Computed properties of Sr6PbO8 (Fm-3m)

This crystal was built from Sr6SnO8 (Fm-3m; itself a constructed crystal) by replacing Sn by Pb.

We optimised the atoms and lattice with plane-wave r2SCAN in our DFT code, keeping the symmetry. We then ran the hybrid HSE06 (our DFT code) on the result. For comparison we relaxed it with PBEsol (our DFT code) and the machine-learned potential MACE-MPA-0.

Computing times, on virtual CPUs of a shared AMD EPYC server
Method | k-points | One run
r2SCAN (our DFT code) | 5×5×5 | 36 s on 1 CPU
PBEsol (our DFT code) | 5×5×5 | 25 s on 1 CPU
mBJ (VASP) | 5×5×5 | not given
mTASK (VASP) | 5×5×5 | not given
r2SCANh (VASP) | 3×3×3 | not given
HSE06 (our DFT code) | 3×3×3 | 30 s on 2 CPUs
MACE-MPA-0 | n/a | under 1 s on 1 CPU
One run is the wall time to compute the 15-atom cell from scratch, at fixed geometry with those k-points, plus any analysis of its bands, orbitals and charges, which differs between methods.

Spin-orbit coupling is left out of the properties listed below, though the crystal holds Pb.

data_Sr6PbO8
_symmetry_space_group_name_H-M 'Fm-3m'
_symmetry_Int_Tables_number 225
_cell_length_a 10.207
_cell_length_b 10.207
_cell_length_c 10.207
_cell_angle_alpha 90
_cell_angle_beta 90
_cell_angle_gamma 90
loop_
_atom_site_label
_atom_site_fract_x
_atom_site_fract_y
_atom_site_fract_z
O1 0.25 0.25 0.25
O2 0 0 0.2191
Sr1 0 0.25 0.25
Pb1 0 0 0

Sr has 6 O at 2.55 to 2.57 Å; Pb has 6 O at 2.24 Å.

Property | r2SCAN | HSE06 | PBEsol | MACE-MPA-0
Band gap (eV) | 2.11 | 2.94 | 1.76 | n/a
Formation energy (eV/atom) | −2.633 | n/a | −2.481 | −2.550
Volume per atom (Å³) | 17.73 | n/a | 17.40 | 18.15
Mean static permittivity | 12.7 | n/a | 14.2 | n/a
Bulk modulus (GPa) | n/a | n/a | 87 | 77
Harmonic-mean electron mass (m_e) | 0.409 | n/a | 0.394 | n/a

In r2SCAN the valence edge is mainly O p. mBJ in the program VASP disagrees on the harmonic-mean electron mass, giving 0.700 m_e. mTASK in the program VASP disagrees on the harmonic-mean electron mass, giving 0.670 m_e.

At 0 K, r2SCAN finds no imaginary vibration at the zone centre.